Relaxed structures from a DFT study of atomic Cu adsorbed on Al-terminated θ-CuAl2(001) precovered with 4.1 CH3 per nm²

They can include metastable forms and reference structures, such as a clean host or a free molecule. Learned potentials proposed many of the starting structures, and made any amorphous part.

A slab (Al64C6Cu25H18), relaxed in rev-vdW-DF2 with the first 48 atoms held:
113
Lattice="12.0884 0 0 0 12.0884 0 0 0 22.5" pbc="T T F"
Al 3.979 0.957 6
Al 10.023 0.957 6
Al 0.957 2.065 6
Al 7.001 2.065 6
Al 5.088 3.979 6
Al 11.132 3.979 6
Al 2.065 5.088 6
Al 8.11 5.088 6
Al 3.979 7.001 6
Al 10.023 7.001 6
Al 0.957 8.11 6
Al 7.001 8.11 6
Al 5.088 10.023 6
Al 11.132 10.023 6
Al 2.065 11.132 6
Al 8.11 11.132 6
Cu 0 0 7.218
Cu 6.044 0 7.218
Cu 3.022 3.022 7.218
Cu 9.066 3.022 7.218
Cu 0 6.044 7.218
Cu 6.044 6.044 7.218
Cu 3.022 9.066 7.218
Cu 9.066 9.066 7.218
Al 2.065 0.957 8.435
Al 8.11 0.957 8.435
Al 5.088 2.065 8.435
Al 11.132 2.065 8.435
Al 0.957 3.979 8.435
Al 7.001 3.979 8.435
Al 3.979 5.088 8.435
Al 10.023 5.088 8.435
Al 2.065 7.001 8.435
Al 8.11 7.001 8.435
Al 5.088 8.11 8.435
Al 11.132 8.11 8.435
Al 0.957 10.023 8.435
Al 7.001 10.023 8.435
Al 3.979 11.132 8.435
Al 10.023 11.132 8.435
Cu 0 0 9.653
Cu 6.044 0 9.653
Cu 3.022 3.022 9.653
Cu 9.066 3.022 9.653
Cu 0 6.044 9.653
Cu 6.044 6.044 9.653
Cu 3.022 9.066 9.653
Cu 9.066 9.066 9.653
Al 9.972 0.922 10.715
Al 8.134 5.116 10.732
Al 11.174 9.981 10.714
Al 3.963 0.947 10.759
Al 5.078 3.978 10.812
Al 2.098 5.12 10.844
Al 10.022 7.008 10.768
Al 7.01 8.139 10.785
Al 5.114 10.025 10.785
Al 2.087 11.126 10.764
Al 8.07 11.086 10.849
Al 0.97 2.025 10.87
Al 7.024 2.059 10.884
Al 11.124 3.969 10.851
Al 3.962 7.007 10.881
Al 1.033 8.036 10.9
Cu 3.01 3.002 12.139
Cu 9.06 3.076 12.125
Cu 5.973 6.057 12.124
Cu 3.052 9.063 12.146
Cu 6.136 0.015 12.17
Cu 12.08 6.023 12.161
Cu 9.097 9.105 12.165
Cu 0.03 12.032 12.16
Al 5.108 2.056 13.048
Al 0.876 3.885 12.998
Al 7.002 3.994 13.023
Al 8.113 6.82 13.021
Al 5.332 8.34 12.993
Al 4.014 11.311 13.042
Al 9.742 11.502 12.971
Al 11.079 2.007 13.055
Cu 11.454 9.71 13.162
Al 10.564 7.511 13.447
Al 4.34 4.672 13.477
Al 1.572 10.594 13.459
Al 1.869 1.263 13.618
Al 7.932 1.287 13.637
Al 10.223 4.763 13.616
Al 7.194 10.218 13.583
Al 1.193 7.88 13.667
C 4.139 4.985 15.422
C 1.649 7.346 15.521
C 1.804 1.528 15.6
C 7.689 1.652 15.592
C 10.303 4.516 15.599
C 7.444 10.243 15.565
H 4.225 6.048 15.686
H 1.592 6.261 15.684
H 7.621 2.727 15.818
H 3.187 4.602 15.818
H 2.652 7.686 15.819
H 1.54 2.556 15.891
H 10.437 3.464 15.894
H 4.955 4.441 15.925
H 7.589 9.199 15.892
H 8.299 10.835 15.92
H 6.779 1.165 15.978
H 2.791 1.292 16.031
H 11.136 5.098 16.027
H 1.067 0.848 16.058
H 8.549 1.246 16.149
H 9.369 4.883 16.055
H 6.533 10.622 16.056
H 0.918 7.829 16.189

A slab (Al64C6Cu25H18), relaxed in rev-vdW-DF2 with the first 48 atoms held:
113
Lattice="12.0884 0 0 0 12.0884 0 0 0 22.5" pbc="T T F"
Al 3.979 0.957 6
Al 10.023 0.957 6
Al 0.957 2.065 6
Al 7.001 2.065 6
Al 5.088 3.979 6
Al 11.132 3.979 6
Al 2.065 5.088 6
Al 8.11 5.088 6
Al 3.979 7.001 6
Al 10.023 7.001 6
Al 0.957 8.11 6
Al 7.001 8.11 6
Al 5.088 10.023 6
Al 11.132 10.023 6
Al 2.065 11.132 6
Al 8.11 11.132 6
Cu 0 0 7.218
Cu 6.044 0 7.218
Cu 3.022 3.022 7.218
Cu 9.066 3.022 7.218
Cu 0 6.044 7.218
Cu 6.044 6.044 7.218
Cu 3.022 9.066 7.218
Cu 9.066 9.066 7.218
Al 2.065 0.957 8.435
Al 8.11 0.957 8.435
Al 5.088 2.065 8.435
Al 11.132 2.065 8.435
Al 0.957 3.979 8.435
Al 7.001 3.979 8.435
Al 3.979 5.088 8.435
Al 10.023 5.088 8.435
Al 2.065 7.001 8.435
Al 8.11 7.001 8.435
Al 5.088 8.11 8.435
Al 11.132 8.11 8.435
Al 0.957 10.023 8.435
Al 7.001 10.023 8.435
Al 3.979 11.132 8.435
Al 10.023 11.132 8.435
Cu 0 0 9.653
Cu 6.044 0 9.653
Cu 3.022 3.022 9.653
Cu 9.066 3.022 9.653
Cu 0 6.044 9.653
Cu 6.044 6.044 9.653
Cu 3.022 9.066 9.653
Cu 9.066 9.066 9.653
Al 11.159 9.998 10.615
Al 3.952 0.954 10.733
Al 8.139 5.091 10.714
Al 9.997 0.924 10.771
Al 5.067 3.983 10.83
Al 10.039 6.99 10.79
Al 7.03 8.107 10.829
Al 5.13 10.013 10.815
Al 2.081 11.124 10.767
Al 8.123 11.121 10.777
Al 0.959 2.047 10.858
Al 7.015 2.062 10.885
Al 11.102 3.999 10.878
Al 2.075 5.124 10.856
Al 3.944 6.988 10.869
Al 1.02 8.062 10.888
Cu 6.107 0.02 12.121
Cu 3.002 3.012 12.146
Cu 9.061 2.995 12.128
Cu 5.969 6.033 12.133
Cu 3.083 9.072 12.14
Cu 9.171 8.969 12.175
Cu 0.023 12.015 12.151
Cu 12.019 6.098 12.259
Al 8.209 6.678 12.937
Cu 11.613 9.443 12.878
Al 5.112 2.04 13.047
Al 0.865 3.913 13.007
Al 9.802 11.284 13.014
Al 3.953 11.371 13
Al 11.104 1.991 13.059
Al 7.033 3.968 13.053
Al 5.258 8.226 13.061
Al 7.114 10.077 13.158
Al 4.386 4.636 13.52
Al 1.542 10.577 13.489
Al 7.964 1.117 13.577
Al 1.844 1.267 13.627
Al 10.181 4.714 13.632
Al 1.343 7.805 13.624
Al 10.507 7.549 13.933
C 7.684 1.376 15.542
C 4.1 4.843 15.472
C 1.823 7.399 15.507
C 1.788 1.528 15.609
C 10.257 4.315 15.595
H 3.037 4.832 15.75
H 2.908 7.44 15.678
H 7.359 2.387 15.83
H 10.171 3.234 15.787
H 1.458 6.416 15.838
H 6.927 0.66 15.903
H 1.608 2.576 15.897
H 4.551 5.767 15.861
C 10.338 7.732 15.909
H 2.748 1.213 16.049
H 4.587 3.988 15.968
H 11.2 4.663 16.044
H 0.993 0.913 16.062
H 8.626 1.159 16.071
H 9.428 4.819 16.117
H 1.35 8.164 16.143
H 10.521 8.786 16.176
H 9.329 7.456 16.252
H 11.065 7.111 16.449

A slab (Al64C6Cu25H18), relaxed in rev-vdW-DF2 with the first 48 atoms held:
113
Lattice="12.0884 0 0 0 12.0884 0 0 0 22.5" pbc="T T F"
Al 3.979 0.957 6
Al 10.023 0.957 6
Al 0.957 2.065 6
Al 7.001 2.065 6
Al 5.088 3.979 6
Al 11.132 3.979 6
Al 2.065 5.088 6
Al 8.11 5.088 6
Al 3.979 7.001 6
Al 10.023 7.001 6
Al 0.957 8.11 6
Al 7.001 8.11 6
Al 5.088 10.023 6
Al 11.132 10.023 6
Al 2.065 11.132 6
Al 8.11 11.132 6
Cu 0 0 7.218
Cu 6.044 0 7.218
Cu 3.022 3.022 7.218
Cu 9.066 3.022 7.218
Cu 0 6.044 7.218
Cu 6.044 6.044 7.218
Cu 3.022 9.066 7.218
Cu 9.066 9.066 7.218
Al 2.065 0.957 8.435
Al 8.11 0.957 8.435
Al 5.088 2.065 8.435
Al 11.132 2.065 8.435
Al 0.957 3.979 8.435
Al 7.001 3.979 8.435
Al 3.979 5.088 8.435
Al 10.023 5.088 8.435
Al 2.065 7.001 8.435
Al 8.11 7.001 8.435
Al 5.088 8.11 8.435
Al 11.132 8.11 8.435
Al 0.957 10.023 8.435
Al 7.001 10.023 8.435
Al 3.979 11.132 8.435
Al 10.023 11.132 8.435
Cu 0 0 9.653
Cu 6.044 0 9.653
Cu 3.022 3.022 9.653
Cu 9.066 3.022 9.653
Cu 0 6.044 9.653
Cu 6.044 6.044 9.653
Cu 3.022 9.066 9.653
Cu 9.066 9.066 9.653
Al 11.158 9.99 10.607
Al 9.959 0.888 10.738
Al 8.159 5.115 10.704
Al 5.135 9.994 10.74
Al 3.984 0.944 10.782
Al 0.897 2.107 10.752
Al 5.097 3.982 10.808
Al 10.057 7.021 10.822
Al 7.04 8.115 10.805
Al 2.095 11.117 10.79
Al 7.036 2.047 10.886
Al 11.077 4.029 10.91
Al 2.059 5.122 10.89
Al 3.95 6.981 10.883
Al 1.016 8.044 10.886
Al 8.078 11.052 10.913
Cu 9.079 2.994 12.112
Cu 3.053 3.073 12.136
Cu 5.986 6.061 12.12
Cu 3.069 9.037 12.129
Cu 0.044 11.963 12.11
Cu 6.139 0.006 12.17
Cu 9.141 9.013 12.209
Cu 12.021 6.046 12.274
Cu 11.639 9.429 12.868
Al 2.124 1.005 13.048
Al 5.174 2.081 13.028
Al 0.87 3.796 13.047
Al 7.082 4.015 13.043
Al 8.199 6.718 12.952
Al 5.34 8.326 12.985
Al 9.88 11.33 13.006
Al 11.098 1.91 13.073
Al 4.146 11.095 13.114
Al 4.435 4.671 13.522
Al 1.571 10.539 13.538
Al 8.027 1.164 13.583
Al 10.161 4.719 13.62
Al 1.339 7.751 13.615
Al 7.23 10.208 13.578
Al 10.512 7.549 13.928
C 7.708 1.562 15.524
C 4.192 4.888 15.478
C 1.863 7.37 15.49
C 10.277 4.313 15.579
H 2.945 7.488 15.647
C 7.459 10.201 15.564
H 7.681 2.641 15.742
H 10.221 3.231 15.774
H 3.148 4.75 15.794
H 4.537 5.867 15.837
H 1.573 6.362 15.817
H 6.76 1.122 15.871
C 10.382 7.711 15.909
H 7.477 9.149 15.892
H 8.376 10.687 15.927
H 4.801 4.111 15.968
H 11.219 4.686 16.011
H 6.596 10.689 16.044
H 8.52 1.119 16.124
H 9.446 4.798 16.115
H 1.345 8.096 16.135
H 10.535 8.766 16.184
H 9.394 7.397 16.277
H 11.145 7.107 16.421

A slab (Al64C6Cu25H18), relaxed in rev-vdW-DF2 with the first 48 atoms held:
113
Lattice="12.0884 0 0 0 12.0884 0 0 0 22.5" pbc="T T F"
Al 3.979 0.957 6
Al 10.023 0.957 6
Al 0.957 2.065 6
Al 7.001 2.065 6
Al 5.088 3.979 6
Al 11.132 3.979 6
Al 2.065 5.088 6
Al 8.11 5.088 6
Al 3.979 7.001 6
Al 10.023 7.001 6
Al 0.957 8.11 6
Al 7.001 8.11 6
Al 5.088 10.023 6
Al 11.132 10.023 6
Al 2.065 11.132 6
Al 8.11 11.132 6
Cu 0 0 7.218
Cu 6.044 0 7.218
Cu 3.022 3.022 7.218
Cu 9.066 3.022 7.218
Cu 0 6.044 7.218
Cu 6.044 6.044 7.218
Cu 3.022 9.066 7.218
Cu 9.066 9.066 7.218
Al 2.065 0.957 8.435
Al 8.11 0.957 8.435
Al 5.088 2.065 8.435
Al 11.132 2.065 8.435
Al 0.957 3.979 8.435
Al 7.001 3.979 8.435
Al 3.979 5.088 8.435
Al 10.023 5.088 8.435
Al 2.065 7.001 8.435
Al 8.11 7.001 8.435
Al 5.088 8.11 8.435
Al 11.132 8.11 8.435
Al 0.957 10.023 8.435
Al 7.001 10.023 8.435
Al 3.979 11.132 8.435
Al 10.023 11.132 8.435
Cu 0 0 9.653
Cu 6.044 0 9.653
Cu 3.022 3.022 9.653
Cu 9.066 3.022 9.653
Cu 0 6.044 9.653
Cu 6.044 6.044 9.653
Cu 3.022 9.066 9.653
Cu 9.066 9.066 9.653
Al 8.133 11.205 10.625
Al 6.956 2.111 10.724
Al 11.153 3.917 10.738
Al 9.983 6.98 10.737
Al 10.082 1.046 10.825
Al 0.982 1.974 10.84
Al 5.072 4.005 10.784
Al 2.091 5.066 10.834
Al 3.982 6.974 10.798
Al 0.943 8.125 10.781
Al 5.135 10.017 10.806
Al 3.913 0.951 10.862
Al 8.092 5.082 10.851
Al 7.098 8.085 10.916
Al 11.107 10.062 10.878
Al 2.069 11.154 10.858
Cu 5.912 0.039 12.117
Cu 9.094 3.097 12.142
Cu 0.05 5.954 12.086
Cu 3.137 9.085 12.131
Cu 2.962 2.986 12.163
Cu 6.146 6.002 12.184
Cu 9.166 9.083 12.195
Cu 12.002 11.993 12.298
Cu 9.393 11.623 12.651
Al 5.235 2.325 12.996
Al 0.567 3.743 12.984
Al 9.899 5.315 12.985
Al 5.271 8.122 13.008
Al 1.045 9.827 13.037
Al 3.999 5.1 13.129
Al 2.131 6.955 13.091
Al 11.173 7.897 13.081
Al 7.168 10.172 13.058
Al 7.782 1.276 13.217
Al 1.555 1.329 13.525
Al 7.255 4.174 13.608
Al 8.045 7.24 13.6
Al 4.501 10.654 13.58
Al 10.692 1.701 13.657
Al 10.742 10.326 14.107
C 2.054 1.19 15.44
C 7.794 7.671 15.543
H 3.142 1.195 15.589
C 10.465 1.856 15.635
C 7.386 4.26 15.602
C 4.29 10.779 15.553
H 7.771 8.757 15.727
H 1.638 0.299 15.932
H 1.643 2.083 15.939
H 10.345 2.92 15.896
H 6.865 7.24 15.947
H 3.242 10.729 15.876
H 9.585 1.311 16.009
H 7.459 3.232 15.993
H 6.469 4.71 16.017
H 8.245 4.83 15.982
H 4.823 9.92 15.991
H 4.736 11.697 15.963
H 8.636 7.253 16.118
C 10.611 10.353 16.082
H 11.35 1.477 16.169
H 9.628 10.726 16.405
H 10.756 9.344 16.497
H 11.381 11.014 16.507

A slab (Al64C6Cu25H18), relaxed in rev-vdW-DF2 with the first 48 atoms held:
113
Lattice="12.0884 0 0 0 12.0884 0 0 0 22.5" pbc="T T F"
Al 3.979 0.957 6
Al 10.023 0.957 6
Al 0.957 2.065 6
Al 7.001 2.065 6
Al 5.088 3.979 6
Al 11.132 3.979 6
Al 2.065 5.088 6
Al 8.11 5.088 6
Al 3.979 7.001 6
Al 10.023 7.001 6
Al 0.957 8.11 6
Al 7.001 8.11 6
Al 5.088 10.023 6
Al 11.132 10.023 6
Al 2.065 11.132 6
Al 8.11 11.132 6
Cu 0 0 7.218
Cu 6.044 0 7.218
Cu 3.022 3.022 7.218
Cu 9.066 3.022 7.218
Cu 0 6.044 7.218
Cu 6.044 6.044 7.218
Cu 3.022 9.066 7.218
Cu 9.066 9.066 7.218
Al 2.065 0.957 8.435
Al 8.11 0.957 8.435
Al 5.088 2.065 8.435
Al 11.132 2.065 8.435
Al 0.957 3.979 8.435
Al 7.001 3.979 8.435
Al 3.979 5.088 8.435
Al 10.023 5.088 8.435
Al 2.065 7.001 8.435
Al 8.11 7.001 8.435
Al 5.088 8.11 8.435
Al 11.132 8.11 8.435
Al 0.957 10.023 8.435
Al 7.001 10.023 8.435
Al 3.979 11.132 8.435
Al 10.023 11.132 8.435
Cu 0 0 9.653
Cu 6.044 0 9.653
Cu 3.022 3.022 9.653
Cu 9.066 3.022 9.653
Cu 0 6.044 9.653
Cu 6.044 6.044 9.653
Cu 3.022 9.066 9.653
Cu 9.066 9.066 9.653
Al 6.978 2.093 10.742
Al 9.977 6.986 10.726
Al 2.107 11.174 10.733
Al 8.148 11.18 10.656
Al 4.002 0.961 10.778
Al 5.093 3.997 10.791
Al 2.052 5.079 10.802
Al 8.086 5.083 10.831
Al 3.958 6.977 10.754
Al 11.152 10.024 10.805
Al 10.081 1.045 10.909
Al 0.942 2.093 10.889
Al 11.154 3.982 10.902
Al 0.979 8.085 10.878
Al 7.009 8.087 10.876
Al 5.058 10.035 10.867
Cu 2.991 3.06 12.124
Cu 0.063 6.046 12.148
Cu 3.013 9.045 12.121
Cu 9.044 9.143 12.139
Cu 6.049 0.003 12.159
Cu 0.015 0.064 12.155
Cu 9.071 3.119 12.171
Cu 6.116 6 12.16
Al 2.34 0.758 12.982
Al 3.898 5.298 13.005
Al 9.881 5.389 12.985
Al 6.798 9.861 13.004
Cu 8.55 11.582 13.027
Al 5.082 2.267 13.053
Al 4.986 7.988 13.13
Al 11.085 8.023 13.09
Al 1.062 10.077 13.065
Al 7.542 1.613 13.406
Al 1.342 4.384 13.454
Al 7.29 4.352 13.638
Al 1.966 7.223 13.577
Al 7.966 7.281 13.588
Al 10.634 10.57 13.58
Al 4.134 10.887 13.59
Al 10.295 1.265 13.665
C 1.141 3.989 15.383
C 10.637 1.79 15.546
C 1.677 7.579 15.529
C 7.828 7.739 15.536
H 1.145 2.909 15.583
C 7.243 4.385 15.64
C 4.341 10.744 15.573
H 10.618 2.878 15.696
H 7.901 8.827 15.695
H 0.229 4.423 15.819
H 1.665 8.652 15.778
H 11.594 1.403 15.927
H 2.009 4.431 15.899
H 0.734 7.139 15.89
H 4.911 9.867 15.914
H 4.854 11.648 15.942
H 7.3 3.358 16.036
H 6.288 4.819 15.98
H 6.885 7.392 15.985
H 3.344 10.712 16.044
H 8.059 4.969 16.088
H 2.502 7.115 16.096
H 8.659 7.265 16.084
H 9.831 1.348 16.152

A slab (Al64C6Cu24H18), relaxed in rev-vdW-DF2 with the first 48 atoms held:
112
Lattice="12.0884 0 0 0 12.0884 0 0 0 22.5" pbc="T T F"
Al 3.979 0.957 6
Al 10.023 0.957 6
Al 0.957 2.065 6
Al 7.001 2.065 6
Al 5.088 3.979 6
Al 11.132 3.979 6
Al 2.065 5.088 6
Al 8.11 5.088 6
Al 3.979 7.001 6
Al 10.023 7.001 6
Al 0.957 8.11 6
Al 7.001 8.11 6
Al 5.088 10.023 6
Al 11.132 10.023 6
Al 2.065 11.132 6
Al 8.11 11.132 6
Cu 0 0 7.218
Cu 6.044 0 7.218
Cu 3.022 3.022 7.218
Cu 9.066 3.022 7.218
Cu 0 6.044 7.218
Cu 6.044 6.044 7.218
Cu 3.022 9.066 7.218
Cu 9.066 9.066 7.218
Al 2.065 0.957 8.435
Al 8.11 0.957 8.435
Al 5.088 2.065 8.435
Al 11.132 2.065 8.435
Al 0.957 3.979 8.435
Al 7.001 3.979 8.435
Al 3.979 5.088 8.435
Al 10.023 5.088 8.435
Al 2.065 7.001 8.435
Al 8.11 7.001 8.435
Al 5.088 8.11 8.435
Al 11.132 8.11 8.435
Al 0.957 10.023 8.435
Al 7.001 10.023 8.435
Al 3.979 11.132 8.435
Al 10.023 11.132 8.435
Cu 0 0 9.653
Cu 6.044 0 9.653
Cu 3.022 3.022 9.653
Cu 9.066 3.022 9.653
Cu 0 6.044 9.653
Cu 6.044 6.044 9.653
Cu 3.022 9.066 9.653
Cu 9.066 9.066 9.653
Al 3.939 0.941 10.742
Al 8.158 5.125 10.728
Al 9.986 0.93 10.768
Al 5.067 3.993 10.833
Al 2.082 5.126 10.847
Al 0.986 8.069 10.836
Al 6.989 8.113 10.833
Al 11.145 9.982 10.795
Al 2.052 11.135 10.791
Al 8.108 11.132 10.777
Al 0.968 2.061 10.87
Al 7.014 2.057 10.876
Al 11.108 4.014 10.895
Al 3.944 6.992 10.859
Al 10.069 7.02 10.851
Al 5.065 10.039 10.855
Cu 12.084 0.001 12.124
Cu 9.063 3.001 12.125
Cu 5.979 6.047 12.147
Cu 9.095 9.033 12.115
Cu 6.07 12.086 12.125
Cu 3.017 3.037 12.151
Cu 12.058 6.074 12.208
Cu 2.994 9.074 12.151
Al 5.107 2.019 13.036
Al 11.117 2.049 13.049
Al 0.896 3.927 13.034
Al 7.049 3.976 13.041
Al 8.269 6.759 12.969
Al 0.731 9.945 13.006
Al 9.825 11.278 13.007
Al 3.758 11.377 13.007
Al 5.166 8.225 13.077
Al 7.052 10.041 13.133
Al 1.598 7.453 13.521
Al 7.955 1.105 13.562
Al 1.838 1.17 13.591
Al 4.429 4.61 13.563
Al 10.169 4.836 13.595
Al 10.857 7.971 13.583
C 7.723 1.364 15.532
C 4.197 4.734 15.532
C 1.971 7.259 15.461
C 1.674 1.312 15.577
C 10.332 4.507 15.563
C 10.501 8.038 15.551
H 3.046 7.266 15.686
H 7.276 2.327 15.822
H 10.162 3.448 15.812
H 3.143 4.693 15.841
H 9.45 7.824 15.8
H 7.087 0.559 15.934
H 0.849 1.953 15.922
H 11.325 4.79 15.947
H 4.647 5.647 15.948
H 1.531 6.347 15.892
H 10.732 9.058 15.901
H 1.527 0.304 16
H 8.708 1.287 16.023
H 2.615 1.713 15.99
H 4.713 3.869 15.978
H 1.515 8.126 15.965
H 9.58 5.106 16.102
H 11.136 7.338 16.115
